Relaxed crystal structures

K2LiCrCl6 (P-3m1), relaxed in r2SCAN+U:
{"group": "P-3m1", "cell": {"a": 6.875, "c": 6.035}, "sites": [["K", "2d", "1/3", "2/3", 0.2942], ["Li", "1a", 0, 0, 0], ["Cr", "1b", 0, 0, 0.5], ["Cl", "6i", 0.1602, 0.8398, 0.7303]]}

CrWCl6 (P312), relaxed in r2SCAN+U:
{"group": "P312", "cell": {"a": 6.189, "c": 6.111}, "sites": [["Cr", "1c", "1/3", "2/3", 0], ["W", "1e", "2/3", "1/3", 0], ["Cl", "6l", 0.347, -0.0124, 0.2216]]}

CrWCl6 (R3), relaxed in r2SCAN+U:
{"group": "R3", "cell": {"a": 6.151, "c": 16.763}, "sites": [["Cr", "3a", 0, 0, 0.9158], ["W", "3a", 0, 0, 0.0963], ["Cl", "9b", 0.302, 0.3076, 0.0032], ["Cl", "9b", 0.3437, 0.0024, 0.1724]]}

CrMoCl6 (R3), relaxed in r2SCAN+U:
{"group": "R3", "cell": {"a": 6.135, "c": 17.135}, "sites": [["Cr", "3a", 0, 0, 0.9158], ["Mo", "3a", 0, 0, 0.097], ["Cl", "9b", 0.2992, 0.3036, 0.0019], ["Cl", "9b", 0.347, 0.0039, 0.1734]]}

K2CrCl4F (P4/mmm), relaxed in r2SCAN+U:
{"group": "P4/mmm", "cell": {"a": 7.175, "c": 3.93}, "sites": [["K", "2e", 0, 0.5, 0.5], ["Cr", "1a", 0, 0, 0], ["F", "1b", 0, 0, 0.5], ["Cl", "4j", 0.2319, 0.2319, 0]]}

CrWCl4F2 (P4/m), relaxed in r2SCAN+U:
{"group": "P4/m", "cell": {"a": 6.542, "c": 3.995}, "sites": [["Cr", "1a", 0, 0, 0], ["W", "1c", 0.5, 0.5, 0], ["F", "1b", 0, 0, 0.5], ["F", "1d", 0.5, 0.5, 0.5], ["Cl", "4j", 0.3211, 0.1682, 0]]}

K2CrHCl4 (P4/mmm), relaxed in r2SCAN+U:
{"group": "P4/mmm", "cell": {"a": 7.267, "c": 3.733}, "sites": [["K", "2e", 0, 0.5, 0.5], ["Cr", "1a", 0, 0, 0], ["H", "1b", 0, 0, 0.5], ["Cl", "4j", 0.2283, 0.2283, 0]]}

CrMoH2Cl4 (P4/m), relaxed in r2SCAN+U:
{"group": "P4/m", "cell": {"a": 6.528, "c": 3.59}, "sites": [["Cr", "1a", 0, 0, 0], ["Mo", "1c", 0.5, 0.5, 0], ["H", "1b", 0, 0, 0.5], ["H", "1d", 0.5, 0.5, 0.5], ["Cl", "4j", 0.3162, 0.1694, 0]]}

CrMoCl4F2 (P4/m), relaxed in PBE+U:
{"group": "P4/m", "cell": {"a": 6.607, "c": 4.031}, "sites": [["Cr", "1a", 0, 0, 0], ["Mo", "1c", 0.5, 0.5, 0], ["F", "1b", 0, 0, 0.5], ["F", "1d", 0.5, 0.5, 0.5], ["Cl", "4j", 0.3209, 0.1664, 0]]}
